Relaxed structures: P6/mmm NdGa2(10-11) on Im-3m W(100)

4 cells of NdGa2(10-11) on 10 of W(100), with [2-1-1-3] along [001]; the film is strained by +4.8% and −0.4% in the plane and −1.2% along its normal. The learned potential PET-MAD placed the film on the substrate, for up to three pairs of terminations. DFT then relaxed up to 6 Å on each side of the interface, with the rest of the substrate held and the rest of the film rigid, and the same atoms of each slab alone.

The strained slab of P6/mmm NdGa2(10-11) alone (40 Ga and 20 Nd atoms), relaxed in r2SCAN+rVV10:
60
Lattice="6.3177 0 0 0 15.7942 0 0 0 25.6" pbc="T T F"
Ga 2.665 2.778 6.967
Ga 4.245 6.727 6.967
Ga 5.824 10.675 6.967
Ga 1.086 14.623 6.967
Nd 3.943 0.03 7.299
Nd 5.522 3.978 7.299
Nd 0.783 7.927 7.299
Nd 2.363 11.876 7.299
Ga 0.865 1.187 7.69
Ga 2.445 5.135 7.69
Ga 4.024 9.084 7.689
Ga 5.604 13.033 7.69
Ga 5.531 1.734 9.514
Ga 0.793 5.683 9.514
Ga 2.373 9.631 9.515
Ga 3.951 13.58 9.514
Nd 2.381 2.868 10.087
Nd 3.96 6.817 10.087
Nd 5.539 10.766 10.087
Nd 0.801 14.714 10.087
Ga 4.033 0.033 10.502
Ga 5.612 3.982 10.502
Ga 0.874 7.931 10.502
Ga 2.454 11.879 10.502
Ga 2.493 0.57 12.338
Ga 4.073 4.519 12.338
Ga 5.652 8.467 12.338
Ga 0.914 12.416 12.338
Nd 5.659 1.702 12.799
Nd 0.921 5.651 12.799
Nd 2.5 9.599 12.799
Nd 4.08 13.548 12.799
Ga 2.509 2.836 13.261
Ga 4.088 6.785 13.261
Ga 5.668 10.733 13.261
Ga 0.929 14.682 13.261
Ga 1.019 3.368 15.191
Ga 2.598 7.317 15.191
Ga 4.178 11.265 15.191
Ga 5.757 15.214 15.191
Nd 2.606 0.536 15.547
Nd 4.185 4.485 15.547
Nd 5.765 8.434 15.547
Nd 1.026 12.382 15.547
Ga 5.784 1.684 16.177
Ga 1.046 5.632 16.177
Ga 2.625 9.581 16.177
Ga 4.205 13.529 16.177
Ga 4.095 2.243 18.018
Ga 5.675 6.192 18.018
Ga 0.936 10.14 18.018
Ga 2.516 14.089 18.018
Nd 0.985 3.404 18.437
Nd 2.565 7.352 18.437
Nd 4.144 11.301 18.437
Nd 5.723 15.249 18.437
Ga 2.286 0.655 18.702
Ga 3.866 4.604 18.702
Ga 5.445 8.553 18.702
Ga 0.707 12.501 18.702
